Relaxed surfaces of VPt2 (Immm)

Miller indices refer to the conventional cell with roughly a = 2.7 Å, b = 8.3 Å, c = 3.8 Å. A slab's termination, or an adsorbate's site, needn't be the most stable one. Unless it was free, the lattice is the bulk crystal's, which may come from another functional.

A (101) slab (8 Pt and 4 V atoms), relaxed in RPBE:
12
Lattice="4.7331 0 0 -2.3665 4.2323 0 0 0 21.283" pbc="T T F"
Pt 0.636 1.355 7.292
Pt 3.003 2.877 7.292
V 3.006 0 7.373
V 0.015 0 9.477
Pt 2.384 1.351 9.511
Pt 0.017 2.881 9.511
V 1.592 0 11.806
Pt 3.956 1.351 11.772
Pt 1.589 2.881 11.772
V 3.334 0 13.91
Pt 0.97 1.355 13.991
Pt -1.396 2.877 13.991

A (101) slab with C added as an adsorbate (1 C, 24 Pt and 12 V atoms), relaxed in RPBE with the first 18 atoms held:
37
Lattice="-7.0996 4.2323 0 -7.0996 -4.2323 0 0 0 21.283" pbc="T T F"
Pt -6.463 -2.877 6.042
Pt -8.83 -1.355 6.042
Pt -4.097 -1.355 6.042
Pt -8.83 1.355 6.042
Pt -4.097 1.355 6.042
Pt -6.463 2.877 6.042
V -11.194 0 6.123
V -6.46 0 6.123
V -1.727 0 6.123
V -14.184 0 8.227
V -9.451 0 8.227
V -4.718 0 8.227
Pt -11.815 -1.351 8.261
Pt -7.082 -1.351 8.261
Pt -2.349 -1.351 8.261
Pt -11.815 1.351 8.261
Pt -7.082 1.351 8.261
Pt -2.349 1.351 8.261
Pt -7.846 -2.885 10.501
Pt -10.25 -1.358 10.523
Pt -5.504 -1.358 10.528
V -12.606 0 10.479
V -7.876 0 10.536
Pt -10.25 1.358 10.523
Pt -5.504 1.358 10.528
Pt -7.846 2.885 10.501
V -3.124 0 10.573
V -1.552 0 12.609
Pt -8.523 -1.366 12.727
Pt -3.778 -1.351 12.744
V -10.754 0 12.74
V -6.172 0 12.652
Pt -8.523 1.366 12.727
Pt -3.778 1.351 12.744
Pt -6.199 -2.81 12.809
Pt -6.199 2.811 12.809
C -12.373 0 13.758

A (101) slab with C added as an adsorbate (1 C, 24 Pt and 12 V atoms), relaxed in RPBE with the first 18 atoms held:
37
Lattice="-7.0996 4.2323 0 -7.0996 -4.2323 0 0 0 21.283" pbc="T T F"
Pt -6.463 -2.877 6.042
Pt -8.83 -1.355 6.042
Pt -4.097 -1.355 6.042
Pt -8.83 1.355 6.042
Pt -4.097 1.355 6.042
Pt -6.463 2.877 6.042
V -11.194 0 6.123
V -6.46 0 6.123
V -1.727 0 6.123
V -14.184 0 8.227
V -9.451 0 8.227
V -4.718 0 8.227
Pt -11.815 -1.351 8.261
Pt -7.082 -1.351 8.261
Pt -2.349 -1.351 8.261
Pt -11.815 1.351 8.261
Pt -7.082 1.351 8.261
Pt -2.349 1.351 8.261
Pt -7.812 -2.901 10.534
Pt -10.213 -1.342 10.483
Pt -5.484 -1.334 10.51
V -12.601 0.003 10.511
V -7.856 0.006 10.518
V -3.124 0.001 10.545
Pt -10.25 1.379 10.543
Pt -5.488 1.366 10.505
Pt -7.86 2.873 10.505
V -10.821 -0.085 12.635
V -1.416 0.009 12.649
Pt -8.533 -1.343 12.707
Pt -8.456 1.347 12.721
Pt -3.762 1.391 12.716
Pt -6.104 2.941 12.721
V -6.169 0.141 12.781
Pt -6.17 -2.818 12.853
Pt -3.623 -1.408 12.863
C -5.337 -1.295 13.751

A (101) slab with CH3 added as an adsorbate (1 C, 3 H, 24 Pt and 12 V atoms), relaxed in RPBE with the first 18 atoms held:
40
Lattice="-7.0996 4.2323 0 -7.0996 -4.2323 0 0 0 21.283" pbc="T T F"
Pt -6.463 -2.877 6.042
Pt -8.83 -1.355 6.042
Pt -4.097 -1.355 6.042
Pt -8.83 1.355 6.042
Pt -4.097 1.355 6.042
Pt -6.463 2.877 6.042
V -11.194 0 6.123
V -6.46 0 6.123
V -1.727 0 6.123
V -14.184 0 8.227
V -9.451 0 8.227
V -4.718 0 8.227
Pt -11.815 -1.351 8.261
Pt -7.082 -1.351 8.261
Pt -2.349 -1.351 8.261
Pt -11.815 1.351 8.261
Pt -7.082 1.351 8.261
Pt -2.349 1.351 8.261
Pt -7.799 -2.882 10.549
Pt -10.219 -1.362 10.514
Pt -5.507 -1.35 10.533
V -12.592 -0.01 10.548
V -7.877 -0.004 10.539
V -3.134 0.015 10.538
Pt -10.252 1.339 10.521
Pt -5.497 1.355 10.495
Pt -7.886 2.883 10.51
V -6.155 0.045 12.641
V -1.45 0.008 12.637
Pt -8.494 -1.359 12.725
Pt -3.75 -1.287 12.689
V -10.901 -0.031 12.676
Pt -8.543 1.346 12.733
Pt -6.195 2.813 12.698
Pt -3.786 1.403 12.751
Pt -6.132 -2.893 12.871
H -11.291 0.318 14.732
C -12.238 0.926 14.707
H -4.869 -2.358 15.193
H -12.944 0.366 15.332

A (101) slab with CH3 added as an adsorbate (1 C, 3 H, 24 Pt and 12 V atoms), relaxed in RPBE with the first 18 atoms held:
40
Lattice="-7.0996 4.2323 0 -7.0996 -4.2323 0 0 0 21.283" pbc="T T F"
Pt -6.463 -2.877 6.042
Pt -8.83 -1.355 6.042
Pt -4.097 -1.355 6.042
Pt -8.83 1.355 6.042
Pt -4.097 1.355 6.042
Pt -6.463 2.877 6.042
V -11.194 0 6.123
V -6.46 0 6.123
V -1.727 0 6.123
V -14.184 0 8.227
V -9.451 0 8.227
V -4.718 0 8.227
Pt -11.815 -1.351 8.261
Pt -7.082 -1.351 8.261
Pt -2.349 -1.351 8.261
Pt -11.815 1.351 8.261
Pt -7.082 1.351 8.261
Pt -2.349 1.351 8.261
Pt -7.881 -2.886 10.537
Pt -10.267 -1.356 10.517
V -12.617 0.036 10.51
V -7.876 -0.023 10.538
V -3.147 -0.038 10.545
Pt -10.208 1.348 10.5
Pt -5.498 1.284 10.494
Pt -7.856 2.894 10.51
Pt -5.529 -1.44 10.578
V -10.858 0.045 12.637
Pt -3.738 -1.403 12.733
Pt -8.57 -1.295 12.712
V -6.12 -0.008 12.66
V -1.37 -0.023 12.702
Pt -3.75 1.301 12.727
Pt -8.433 1.397 12.739
Pt -6.041 2.891 12.655
Pt -6.208 -2.79 12.948
C -7.032 -3.432 14.799
H -0.95 0.323 14.801
H -13.467 0.093 15.305
H -7.154 -2.522 15.401
